Relaxed point defects in Na2BeSiO4 (Pca21)

Each is one defect in a periodic cell, named by the atoms that it adds and removes. Nearby atoms may have rearranged, and its site needn't be the most stable one. Unless it was free, the lattice is the bulk crystal's, which may come from another functional.

One interstitial Si atom (Be16Na32O64Si17, charge +3, atomic moments summing to 0.5 μB), loosely relaxed in r2SCAN:
129
Lattice="0 -9.7956 0 -9.8379 0 0 0 0 -13.8164" pbc="T T T"
Be -2.263 -2.493 -13.775
Be -7.17 -2.364 -13.786
Be -2.248 -7.405 -13.738
Be -7.158 -7.233 -13.688
O -0.793 -6.744 -13.255
O -5.739 -3.015 -13.262
O -0.847 -1.818 -13.275
O -5.733 -7.908 -13.16
O -3.182 -2.874 -12.492
O -8.121 -2.055 -12.508
O -3.123 -7.804 -12.43
O -8.081 -6.783 -12.401
Na -7.24 -9.6 -12.286
Na -2.289 -5.089 -12.234
Na -6.973 -4.717 -12.17
Si -4.719 -2.547 -12.071
Si -9.674 -2.29 -12.095
Si -4.664 -7.482 -11.995
Si -9.628 -7.183 -12.047
Na -2.25 -0.185 -12.039
O -0.173 -3.872 -11.753
O -0.014 -8.764 -11.737
O -4.898 -5.885 -11.707
O -5.012 -0.969 -11.75
O -0.139 -6.303 -10.679
Be -9.459 -4.834 -10.679
O -5.065 -3.401 -10.718
O -0.132 -1.443 -10.736
O -4.913 -8.332 -10.61
Na -6.98 -2.146 -10.532
Be -9.675 -9.669 -10.4
Be -4.739 -4.955 -10.386
Na -2.178 -2.747 -10.418
Be -4.747 -0.16 -10.351
Na -2.194 -7.44 -10.255
Na -7.041 -7.267 -10.315
O -8.144 -4.354 -9.978
O -8.167 -9.34 -9.815
O -3.182 -5.143 -9.849
O -3.252 -0.688 -9.786
O -0.925 -9.249 -9.241
O -5.779 -5.426 -9.198
O -5.815 -0.61 -9.184
Na -9.207 -2.457 -8.926
Na -9.607 -7.449 -8.681
Si -7.219 -4.853 -8.722
O -1.076 -3.996 -8.673
Si -7.167 -9.731 -8.597
Na -4.775 -7.387 -8.567
Na -4.767 -2.487 -8.59
Si -2.218 -0.216 -8.644
Si -2.413 -4.998 -8.461
O -1.946 -6.417 -7.866
O -7.934 -6.054 -7.9
O -1.624 -1.6 -7.873
O -6.743 -8.421 -7.729
O -6.98 -3.57 -7.734
O -7.866 -1.041 -7.601
O -2.86 -9.018 -7.531
O -3.238 -3.907 -7.422
Si -1.378 -3.101 -7.183
Na -4.926 -9.617 -6.989
Na -9.763 -5.363 -6.967
Na -9.826 -0.086 -6.955
Be -7.518 -7.287 -6.863
Be -7.498 -2.373 -6.875
Be -2.604 -7.546 -6.827
Na -5.269 -5.024 -6.837
O -9.589 -2.892 -6.513
O -4.063 -6.91 -6.404
O -8.97 -7.9 -6.316
O -4.44 -1.817 -6.258
Be -3.522 -3.072 -6.017
O -6.583 -6.782 -5.596
O -1.697 -7.72 -5.491
O -1.968 -2.579 -5.465
O -6.946 -2.365 -5.385
Si -5.068 -7.259 -5.152
Na -2.725 -0.124 -5.203
Na -7.585 -9.591 -5.106
Si -0.132 -7.466 -5.087
Na -2.513 -5.484 -5.048
Na -7.672 -4.693 -5.014
Si -0.317 -2.434 -4.989
Si -5.37 -2.303 -4.995
O -4.568 -3.79 -4.893
O -4.938 -8.85 -4.834
O -9.688 -5.876 -4.815
O -9.717 -0.913 -4.793
O -4.626 -6.358 -3.855
O -9.79 -3.413 -3.785
O -9.664 -8.291 -3.723
O -5.124 -1.472 -3.649
Be -5.172 -9.614 -3.393
Na -7.592 -7.138 -3.41
Be -0.119 -5.059 -3.43
Be -4.926 -4.814 -3.445
Be -0.141 -0.056 -3.39
Na -2.596 -7.579 -3.239
Na -2.824 -2.513 -3.152
Na -7.64 -2.268 -3.124
O -6.463 -4.442 -3.036
O -1.695 -0.456 -3.014
O -6.642 -9.137 -2.896
O -1.593 -5.486 -2.905
O -4.036 -9.215 -2.3
O -8.826 -5.457 -2.337
O -3.931 -4.318 -2.295
O -8.948 -0.522 -2.216
Si -7.438 -4.819 -1.767
Si -7.563 -9.644 -1.653
Si -2.561 -4.984 -1.695
Si -2.64 -0.054 -1.743
Na -5.026 -7.3 -1.637
Na -0.078 -7.326 -1.626
Na -5.072 -2.451 -1.579
Na -0.126 -2.438 -1.616
O -7.869 -3.463 -0.968
O -1.895 -8.701 -0.866
O -3.036 -1.392 -0.9
O -3.027 -6.249 -0.781
O -6.736 -5.922 -0.799
O -1.818 -3.829 -0.824
O -6.784 -1.002 -0.802
O -7.976 -8.386 -0.699
Na -9.694 -4.779 -0.079
Na -0.018 -9.62 -0.049
Na -4.8 -4.994 -0.023
Na -4.841 -0.068 -0.042

O in place of one Na atom (Be16Na31O65Si16, charge +1), loosely relaxed in r2SCAN:
128
Lattice="0 -9.7956 0 -9.8379 0 0 0 0 -13.8164" pbc="T T T"
Na -4.8 -0.081 -13.77
Be -2.305 -7.33 -13.712
Be -7.161 -2.47 -13.714
Be -2.266 -2.519 -13.695
Be -7.144 -7.123 -13.6
O -5.843 -7.954 -13.21
O -5.729 -3.087 -13.229
O -0.811 -1.94 -13.22
O -0.923 -6.651 -13.149
O -3.264 -7.808 -12.489
O -8.157 -6.815 -12.45
O -3.204 -2.905 -12.409
O -8.062 -2.179 -12.403
Na -1.968 -0.088 -12.429
Na -7.284 -9.762 -12.175
Si -4.794 -7.49 -12.012
Si -9.698 -7.139 -12.021
Na -2.282 -5.023 -12.011
Na -7.219 -4.617 -11.959
Si -4.757 -2.604 -12.001
Si -9.64 -2.359 -12.026
O -0.113 -8.736 -11.653
O -5.088 -5.908 -11.744
O -0.123 -3.933 -11.703
O -5.086 -1.032 -11.71
O -5.071 -8.342 -10.657
O -5.093 -3.464 -10.651
O -0.072 -1.469 -10.68
O -0.131 -6.365 -10.609
Be -4.773 -0.145 -10.369
Be -9.644 -9.704 -10.325
Na -2.287 -7.561 -10.31
Na -7.182 -7.222 -10.257
Be -4.832 -5.06 -10.348
Be -9.735 -4.744 -10.314
Na -2.198 -2.534 -10.315
Na -7.146 -2.265 -10.214
O -8.113 -9.345 -9.906
O -3.305 -5.455 -9.859
O -3.22 -0.465 -9.917
O -8.223 -4.357 -9.8
O -0.879 -9.226 -9.187
O -5.899 -5.524 -9.188
O -0.988 -4.288 -9.189
O -5.783 -0.592 -9.139
Si -7.19 -9.747 -8.622
Na -4.804 -7.389 -8.552
Si -2.358 -4.969 -8.624
Si -7.25 -4.839 -8.587
Si -2.294 -0.078 -8.643
Na -9.767 -7.29 -8.504
Na -9.707 -2.454 -8.539
Na -4.808 -2.505 -8.53
O -1.886 -1.392 -7.765
O -3.008 -8.734 -7.725
O -6.821 -8.433 -7.733
O -1.904 -6.246 -7.709
O -8.003 -5.961 -7.671
O -3.112 -3.837 -7.722
O -6.783 -3.555 -7.69
O -7.955 -1.096 -7.746
Na -0.028 -0.127 -6.984
Na -4.943 -9.681 -6.943
Na -0.116 -4.992 -6.92
Na -4.998 -4.818 -6.926
Be -2.65 -7.404 -6.823
Be -7.585 -7.311 -6.817
Be -2.658 -2.523 -6.827
Be -7.554 -2.398 -6.817
O -9.014 -7.967 -6.296
O -4.109 -6.796 -6.342
O -8.983 -3.056 -6.301
O -4.047 -1.822 -6.253
O -1.72 -2.959 -5.575
O -1.74 -7.763 -5.505
O -6.651 -6.942 -5.527
O -6.632 -1.981 -5.534
Na -7.593 -4.776 -5.297
Na -7.574 -9.639 -5.172
Na -2.694 -5.097 -5.215
Na -2.572 -0.181 -5.211
Si -0.18 -7.484 -5.094
Si -5.097 -7.244 -5.12
Si -0.19 -2.594 -5.129
Si -5.091 -2.293 -5.084
O -9.83 -0.985 -4.908
O -4.845 -8.833 -4.816
O -9.714 -5.904 -4.799
O -4.825 -3.884 -4.815
O -4.746 -6.377 -3.783
O -9.711 -8.344 -3.729
O -9.734 -3.414 -3.742
O -4.851 -1.457 -3.686
Be -5.086 -4.792 -3.471
Be -0.087 -0.166 -3.505
Be -4.999 -9.637 -3.42
Na -2.682 -7.466 -3.363
Na -7.635 -7.108 -3.427
Be -0.173 -5.013 -3.439
Na -2.65 -2.661 -3.398
Na -7.601 -2.485 -3.443
O -6.666 -4.566 -3.056
O -1.731 -5.357 -3.002
O -1.532 -0.605 -2.85
O -6.456 -9.08 -2.719
O -8.7 -0.687 -2.535
O -3.854 -9.203 -2.331
O -4.082 -4.309 -2.264
O -9.002 -5.504 -2.217
Na -5.04 -7.348 -1.677
Si -7.577 -4.869 -1.746
Si -2.673 -4.94 -1.74
Si -7.468 -0.071 -1.745
Si -2.523 -0.087 -1.681
Na -0.229 -7.364 -1.622
Na -4.971 -2.384 -1.568
Na -0.122 -2.297 -1.597
O -7.906 -3.524 -0.894
O -1.866 -8.666 -0.797
O -3.061 -6.258 -0.849
O -6.821 -6.014 -0.846
O -1.932 -3.802 -0.846
O -8.109 -8.554 -0.736
O -3.016 -1.311 -0.723
O -6.764 -1.075 -0.721
O -9.255 -8.983 -0.086
Na -0.006 -4.696 -0.067
Na -4.89 -5.034 -0.034

O in place of one Na atom (Be16Na31O65Si16, charge -1), loosely relaxed in r2SCAN:
128
Lattice="0 -9.7956 0 -9.8379 0 0 0 0 -13.8164" pbc="T T T"
Be -2.251 -7.446 -13.704
Be -7.179 -7.343 -13.661
Be -2.305 -2.546 -13.689
Be -7.217 -2.433 -13.701
O -5.718 -7.974 -13.191
O -0.795 -6.789 -13.229
O -5.776 -3.076 -13.199
O -0.879 -1.86 -13.187
O -3.152 -7.745 -12.39
O -8.088 -6.991 -12.352
O -3.202 -3.003 -12.41
O -8.147 -2.019 -12.428
Na -7.162 -4.788 -12.177
Na -7.209 -9.623 -12.081
Na -2.255 -5.153 -12.072
Na -2.322 -0.189 -12.138
Si -4.715 -7.489 -11.992
Si -9.66 -7.26 -11.995
Si -4.74 -2.613 -12.019
Si -9.694 -2.334 -12.001
O -4.984 -1.017 -11.752
O -0.137 -8.838 -11.711
O -5.013 -5.905 -11.716
O -0.162 -3.916 -11.734
O -0.177 -6.367 -10.675
O -4.998 -8.36 -10.64
O -5.044 -3.435 -10.642
O -0.125 -1.497 -10.621
Be -4.728 -5.017 -10.357
Be -9.684 -4.772 -10.38
Be -4.757 -0.181 -10.357
Be -9.699 -9.692 -10.336
Na -2.226 -2.675 -10.299
Na -7.153 -2.3 -10.299
Na -2.22 -7.544 -10.235
Na -7.079 -7.204 -10.201
O -8.101 -4.441 -10.033
O -8.16 -9.29 -9.873
O -3.18 -5.394 -9.888
O -3.225 -0.582 -9.865
O -0.903 -9.237 -9.16
O -5.746 -5.45 -9.171
O -0.844 -4.3 -9.154
O -5.839 -0.664 -9.23
Si -7.18 -4.803 -8.744
Si -7.168 -9.712 -8.645
Na -9.703 -7.318 -8.644
Na -4.682 -7.326 -8.582
Si -2.236 -4.97 -8.621
Si -2.294 -0.098 -8.616
Na -4.784 -2.513 -8.546
Na -9.742 -2.369 -8.486
O -6.611 -8.372 -7.889
O -7.914 -5.979 -7.91
O -6.872 -3.474 -7.857
O -3.07 -8.721 -7.79
O -1.811 -6.289 -7.757
O -3.036 -3.857 -7.735
O -1.879 -1.363 -7.671
O -7.931 -0.984 -7.674
Be -7.328 -7.207 -7
Na -4.979 -9.694 -6.913
Be -2.569 -7.445 -6.877
Na -5.041 -4.82 -6.889
Be -7.57 -2.371 -6.869
Na -9.736 -5.152 -6.842
Be -2.65 -2.542 -6.818
Na -0.021 -0.038 -6.838
O -8.804 -7.789 -6.664
O -3.923 -6.733 -6.29
O -9.034 -2.982 -6.318
O -4.084 -1.89 -6.322
O -1.627 -7.983 -5.688
O -6.469 -6.752 -5.708
O -6.618 -2.154 -5.576
O -1.766 -2.976 -5.528
O -8.794 -8.427 -5.335
Na -2.634 -5.094 -5.201
Si -4.993 -7.191 -5.144
Si -0.233 -2.612 -5.097
Si -5.077 -2.35 -5.103
Na -2.619 -0.273 -5.116
Na -7.563 -4.239 -4.86
O -4.789 -8.779 -4.826
Si -0.333 -7.623 -4.813
O -4.761 -3.916 -4.753
O -9.795 -6.054 -4.727
O -0.129 -1.025 -4.739
Na -7.688 -0.488 -4.57
O -9.699 -3.537 -3.808
O -4.785 -1.433 -3.785
Na -7.544 -7.116 -3.659
O -4.738 -6.387 -3.74
Be -5.02 -9.639 -3.44
O -0.501 -8.375 -3.398
Be -0.157 -5.083 -3.415
Be -5.031 -4.813 -3.395
Na -2.747 -2.731 -3.357
Be -0.325 -0.229 -3.295
Na -2.706 -7.505 -3.113
O -1.704 -5.367 -2.963
O -6.522 -9.208 -2.855
O -6.543 -4.519 -2.875
O -1.686 -0.835 -2.701
O -3.953 -9.245 -2.255
O -8.922 -5.542 -2.251
O -8.894 -0.53 -2.33
O -4.021 -4.327 -2.195
Na -5.294 -2.501 -1.778
Si -7.526 -9.746 -1.682
Si -2.619 -4.973 -1.681
Si -7.543 -4.893 -1.66
Na -9.822 -2.52 -1.75
Na -5.127 -7.383 -1.645
Si -2.66 -0.185 -1.579
Na -0.033 -7.42 -1.48
O -3.001 -6.316 -0.826
O -1.861 -3.842 -0.791
O -6.838 -1.111 -0.778
O -1.897 -8.827 -0.704
O -7.947 -8.496 -0.71
O -6.815 -6.012 -0.715
O -7.965 -3.61 -0.743
O -3.187 -1.405 -0.642
Na -9.774 -9.755 -0.011
Na -4.849 -5.024 -0.025
Na -9.812 -4.778 -0.008
Na -4.956 -0.169 -0.031

O in place of one Na atom (Be16Na31O65Si16, charge -3), loosely relaxed in r2SCAN:
128
Lattice="0 -9.7956 0 -9.8379 0 0 0 0 -13.8164" pbc="T T T"
Be -7.137 -7.22 -13.778
Be -2.302 -7.237 -13.755
Na -4.851 -4.993 -13.797
Be -7.191 -2.337 -13.805
Be -2.302 -2.466 -13.669
Na -4.928 -0.098 -13.729
O -5.766 -3.032 -13.262
Na -1.062 -9.691 -13.213
O -5.719 -7.9 -13.206
O -0.819 -6.719 -13.161
O -0.892 -2.033 -13.045
Na -7.771 -9.601 -12.505
O -3.27 -3.047 -12.474
O -3.182 -7.558 -12.441
O -8.113 -7.085 -12.428
O -8.06 -2.166 -12.414
Na -7.271 -4.692 -12.18
Si -4.739 -7.44 -12
Si -9.663 -7.226 -11.965
Na -2.278 -5.156 -12.004
Si -4.788 -2.628 -12.022
Si -9.599 -2.397 -11.964
O -5.178 -5.9 -11.662
O -0.043 -3.988 -11.693
O -5.022 -1.06 -11.67
O -0.206 -8.741 -11.522
O -5.123 -3.474 -10.652
O -4.928 -8.343 -10.644
O -0.074 -6.355 -10.6
O -9.813 -1.511 -10.594
Na -2.166 -2.442 -10.506
Na -2.218 -7.79 -10.396
Na -7.078 -7.237 -10.356
Be -4.765 -0.162 -10.354
Be -9.717 -9.681 -10.266
Be -4.852 -5.058 -10.333
Be -9.692 -4.783 -10.314
Na -7.139 -2.228 -10.29
O -3.302 -5.468 -9.9
O -8.202 -9.235 -9.786
O -8.191 -4.367 -9.783
O -3.298 -0.591 -9.725
O -0.973 -4.3 -9.201
O -5.853 -0.566 -9.151
O -0.932 -9.29 -9.058
O -5.87 -5.532 -9.112
Si -2.347 -5.002 -8.671
Si -7.227 -9.708 -8.58
Si -7.24 -4.839 -8.559
Na -4.76 -2.467 -8.59
Na -4.777 -7.425 -8.533
Na -9.703 -7.342 -8.541
Na -9.71 -2.46 -8.518
Si -2.322 -0.152 -8.513
O -1.912 -6.305 -7.777
O -3.118 -3.889 -7.765
O -6.804 -8.413 -7.68
O -6.782 -3.533 -7.688
O -1.865 -1.459 -7.654
O -7.956 -1.068 -7.686
O -3.049 -8.81 -7.593
O -8.001 -5.943 -7.625
Na -0.028 -0.101 -6.963
Na -5.036 -9.764 -6.873
Na -0.147 -4.992 -6.883
Na -5 -4.818 -6.94
Be -2.674 -7.402 -6.809
Be -2.655 -2.618 -6.82
Be -7.551 -2.395 -6.79
Be -7.575 -7.303 -6.745
O -9.031 -7.943 -6.258
O -4.12 -6.765 -6.341
O -8.995 -3.033 -6.307
O -4.076 -1.939 -6.319
O -1.724 -3.15 -5.594
O -1.772 -7.651 -5.499
O -6.634 -6.915 -5.478
O -6.628 -2.017 -5.507
Na -7.596 -4.723 -5.155
Si -0.21 -7.44 -5.067
Si -5.077 -7.261 -5.094
Na -2.746 -5.183 -5.114
Si -0.233 -2.619 -5.135
Si -5.081 -2.377 -5.102
Na -2.65 -0.13 -5.144
O -0.278 -0.997 -4.975
O -4.776 -8.839 -4.85
Na -7.726 -0.001 -4.89
O -9.694 -5.874 -4.772
O -4.902 -3.98 -4.844
O -9.698 -3.402 -3.757
O -4.702 -1.541 -3.763
O -0.005 -8.318 -3.724
O -4.706 -6.4 -3.748
Be -0.182 -0.166 -3.514
Be -5.122 -9.711 -3.442
Na -7.684 -7.248 -3.37
Be -0.156 -4.988 -3.393
Be -5.101 -4.818 -3.436
Na -2.535 -2.601 -3.35
Na -2.595 -7.445 -3.162
Na -7.416 -2.365 -3.182
O -6.563 -9.401 -2.996
O -1.74 -5.273 -3.012
O -6.658 -4.602 -2.972
O -8.716 -0.666 -2.844
O -1.657 -0.522 -2.848
O -4.038 -9.255 -2.309
O -4.087 -4.238 -2.299
O -9.011 -5.501 -2.169
Si -2.663 -4.813 -1.754
Si -2.648 -9.773 -1.684
Na -5.309 -7.515 -1.738
Si -7.614 -4.816 -1.663
Si -7.763 -9.703 -1.634
Na -4.919 -2.259 -1.575
Na -9.742 -7.691 -1.361
Na -0.029 -1.969 -1.422
O -7.5 -8.047 -1.248
O -2.029 -8.454 -0.963
O -1.918 -3.594 -0.985
O -8.006 -3.398 -0.963
O -6.751 -1.054 -0.861
O -3.001 -6.032 -0.747
O -2.981 -1.168 -0.613
O -9.048 -9.772 -0.527
O -6.865 -5.708 -0.533
Na -0.096 -4.665 -0.124

O in place of one Na atom (Be16Na31O65Si16, charge -2, atomic moments summing to 0.9 μB), loosely relaxed in r2SCAN:
128
Lattice="0 -9.7956 0 -9.8379 0 0 0 0 -13.8164" pbc="T T T"
Be -2.311 -7.247 -13.769
Na -4.844 -4.984 -13.793
Be -7.165 -2.358 -13.777
Be -7.145 -7.209 -13.706
Be -2.273 -2.467 -13.698
Na -4.891 -0.105 -13.715
O -5.734 -3.028 -13.254
O -5.75 -7.924 -13.187
O -0.83 -6.719 -13.177
O -0.799 -2.01 -13.185
Na -1.18 -9.682 -13.138
O -3.194 -7.606 -12.466
O -3.218 -3.002 -12.465
Na -7.667 -9.607 -12.363
O -8.114 -7.02 -12.405
O -8.042 -2.152 -12.409
Na -7.246 -4.687 -12.139
Si -4.742 -7.454 -11.996
Si -9.673 -7.201 -11.968
Na -2.274 -5.154 -11.968
Si -4.749 -2.616 -12.016
Si -9.6 -2.381 -12.003
O -5.15 -5.903 -11.677
O -0.073 -3.96 -11.706
O -5.018 -1.052 -11.668
O -0.185 -8.724 -11.536
O -5.08 -3.473 -10.655
O -4.935 -8.341 -10.635
O -0.111 -6.333 -10.609
O -0.03 -1.493 -10.648
Na -2.238 -7.798 -10.4
Na -2.176 -2.47 -10.428
Be -9.721 -9.678 -10.283
Na -7.086 -7.237 -10.306
Be -4.839 -5.062 -10.331
Be -9.71 -4.762 -10.32
Na -7.121 -2.239 -10.285
Be -4.761 -0.162 -10.341
O -3.305 -5.489 -9.867
O -8.188 -9.274 -9.827
O -8.201 -4.353 -9.796
O -3.293 -0.581 -9.718
O -0.986 -4.288 -9.201
O -0.921 -9.287 -9.067
O -5.879 -5.52 -9.13
O -5.847 -0.579 -9.149
Si -7.229 -9.721 -8.597
Si -2.347 -4.998 -8.647
Si -7.249 -4.832 -8.569
Na -4.763 -2.47 -8.578
Na -4.755 -7.399 -8.534
Na -9.731 -7.326 -8.538
Na -9.706 -2.453 -8.536
Si -2.313 -0.14 -8.51
O -6.817 -8.412 -7.711
O -1.902 -6.286 -7.737
O -3.114 -3.878 -7.744
O -6.79 -3.536 -7.683
O -7.965 -1.076 -7.703
O -3.03 -8.796 -7.587
O -8.007 -5.944 -7.643
O -1.862 -1.444 -7.639
Na -0.02 -0.11 -6.961
Na -5.029 -9.745 -6.902
Na -0.136 -5.001 -6.879
Na -5.001 -4.822 -6.946
Be -2.662 -7.398 -6.789
Be -7.582 -7.307 -6.772
Be -2.659 -2.6 -6.805
Be -7.565 -2.393 -6.797
O -9.034 -7.943 -6.278
O -4.116 -6.771 -6.326
O -9.004 -3.046 -6.303
O -4.082 -1.914 -6.296
O -1.734 -3.105 -5.56
O -1.759 -7.669 -5.469
O -6.645 -6.931 -5.493
O -6.652 -1.999 -5.511
Na -7.579 -4.749 -5.21
Na -2.636 -0.135 -5.204
Si -0.19 -7.453 -5.067
Si -5.091 -7.266 -5.097
Na -2.752 -5.157 -5.131
Si -0.225 -2.618 -5.124
Si -5.107 -2.361 -5.101
O -0.195 -0.997 -4.95
Na -7.706 -9.737 -4.925
O -4.806 -8.849 -4.844
O -9.672 -5.888 -4.758
O -4.922 -3.965 -4.848
O -9.767 -8.344 -3.733
O -4.737 -6.406 -3.746
O -9.703 -3.407 -3.738
O -4.771 -1.531 -3.74
Be -5.115 -4.819 -3.452
Be -0.164 -0.174 -3.513
Be -5.118 -9.701 -3.441
Na -7.666 -7.19 -3.351
Be -0.158 -5.005 -3.397
Na -2.605 -2.596 -3.37
Na -7.469 -2.42 -3.251
Na -2.637 -7.466 -3.214
O -6.577 -9.328 -2.956
O -1.739 -5.31 -3.018
O -6.676 -4.614 -2.991
O -1.654 -0.526 -2.874
O -8.733 -0.703 -2.73
O -4.045 -9.253 -2.306
O -4.092 -4.249 -2.316
O -9.013 -5.501 -2.151
Si -2.674 -4.842 -1.772
Si -2.644 -9.781 -1.705
Si -7.684 -9.733 -1.677
Na -5.259 -7.459 -1.684
Si -7.602 -4.829 -1.665
Na -4.931 -2.287 -1.569
Na -0.084 -2.192 -1.579
Na -9.822 -7.593 -1.452
O -7.631 -8.115 -1.137
O -2.011 -8.473 -0.979
O -1.926 -3.628 -0.994
O -7.968 -3.422 -0.936
O -3.033 -6.066 -0.773
O -6.755 -1.049 -0.836
O -6.826 -5.774 -0.592
O -2.975 -1.179 -0.639
O -8.983 -9.608 -0.45
Na -0.096 -4.675 -0.105

O in place of one Be atom (Be15Na32O65Si16, charge +2, atomic moments summing to 1.7 μB), loosely relaxed in r2SCAN:
128
Lattice="0 -9.7956 0 -9.8379 0 0 0 0 -13.8164" pbc="T T T"
Be -2.278 -2.53 -13.766
Be -2.261 -7.445 -13.724
Be -7.143 -7.274 -13.745
Be -7.19 -2.424 -13.728
O -5.712 -7.927 -13.227
O -0.762 -6.891 -13.174
O -5.754 -3.045 -13.217
O -0.818 -1.896 -13.236
O -3.182 -2.887 -12.454
Na -7.051 -9.733 -12.382
O -3.155 -7.784 -12.413
O -8.027 -6.819 -12.421
O -8.128 -2.082 -12.387
Na -2.37 -5.101 -12.173
Na -7.147 -4.669 -12.135
Si -9.671 -2.465 -12.09
Na -2.453 -0.322 -12.146
Si -4.713 -7.465 -12.016
Si -9.54 -7.123 -11.993
Si -4.732 -2.567 -12.037
O -0.129 -4.037 -11.771
O -4.957 -0.961 -11.78
O -9.669 -8.87 -11.742
O -5.007 -5.88 -11.721
O -5.025 -3.391 -10.654
O -5.003 -8.312 -10.642
O -0.077 -6.449 -10.589
O -0.259 -1.869 -10.588
O -9.359 -9.388 -10.449
Be -4.772 -0.113 -10.393
O -7.894 -9.297 -10.254
Na -2.276 -7.448 -10.27
Na -7.006 -7.047 -10.328
Be -4.761 -4.996 -10.346
Be -9.67 -4.816 -10.314
Na -2.413 -2.725 -10.213
Na -7.167 -2.345 -10.231
O -3.215 -5.352 -9.894
O -8.135 -4.474 -9.915
O -3.257 -0.528 -9.834
O -5.837 -0.581 -9.219
O -5.793 -5.44 -9.136
O -0.868 -4.366 -9.146
O -1.16 -8.894 -8.856
Si -7.203 -9.723 -8.679
Si -2.292 -4.967 -8.609
Si -7.204 -4.8 -8.614
Na -4.802 -7.338 -8.511
Na -4.82 -2.479 -8.528
Si -2.433 -0.109 -8.521
Na -9.712 -7.154 -8.448
Na -9.78 -2.462 -8.439
O -6.905 -8.359 -7.889
O -8.084 -1.016 -7.899
O -6.825 -3.436 -7.801
O -1.929 -6.267 -7.699
O -3.03 -3.8 -7.742
O -1.876 -1.367 -7.695
O -3.146 -8.741 -7.632
O -7.941 -5.879 -7.642
Na -0.082 -4.969 -6.867
Na -4.958 -4.758 -6.939
Be -7.583 -2.35 -6.858
Na -0.08 -0.083 -6.88
Na -5.115 -9.696 -6.824
Be -7.596 -7.259 -6.818
Be -2.644 -2.517 -6.787
Be -2.667 -7.363 -6.743
O -9.012 -7.921 -6.333
O -4.094 -6.723 -6.279
O -8.982 -3 -6.316
O -4.062 -1.834 -6.311
O -6.627 -1.865 -5.63
O -1.721 -7.781 -5.504
O -6.657 -6.995 -5.531
O -1.709 -2.897 -5.517
Na -7.573 -4.746 -5.193
Si -0.161 -7.468 -5.102
Si -5.102 -7.215 -5.085
Na -2.693 -5.044 -5.129
Si -0.158 -2.573 -5.095
Si -5.113 -2.278 -5.129
Na -2.658 -0.175 -5.142
Na -7.635 -9.533 -5.044
O -4.777 -8.788 -4.789
O -9.706 -5.89 -4.813
O -4.892 -3.874 -4.845
O -9.713 -0.99 -4.809
O -9.656 -8.338 -3.76
O -9.675 -3.44 -3.752
O -4.832 -6.34 -3.737
O -4.818 -1.456 -3.746
Be -5.049 -9.651 -3.424
Na -2.708 -7.504 -3.38
Be -0.132 -5.036 -3.447
Be -5.095 -4.74 -3.447
Na -7.601 -2.264 -3.41
Be -0.126 -0.132 -3.442
Na -7.572 -7.151 -3.335
Na -2.704 -2.594 -3.347
O -1.68 -5.405 -2.983
O -6.619 -4.359 -2.958
O -1.657 -0.497 -2.964
O -6.57 -9.266 -2.903
O -3.985 -9.195 -2.259
O -4.015 -4.317 -2.27
O -8.912 -0.589 -2.254
O -8.939 -5.5 -2.246
Si -7.536 -9.726 -1.68
Na -0.107 -7.43 -1.661
Si -2.618 -4.967 -1.731
Si -7.55 -4.83 -1.711
Na -0.111 -2.506 -1.678
Si -2.606 -0.072 -1.717
Na -5.012 -7.293 -1.644
Na -5.058 -2.426 -1.642
O -1.859 -8.753 -0.786
O -2.978 -6.253 -0.779
O -6.772 -5.979 -0.847
O -1.862 -3.828 -0.836
O -7.975 -3.558 -0.769
O -3.028 -1.374 -0.822
O -6.806 -1.065 -0.751
O -7.958 -8.449 -0.74
Na -9.804 -9.754 -0.092
Na -4.872 -5.01 -0.056
Na -9.827 -4.881 -0.127
Na -4.84 -0.078 -0.116
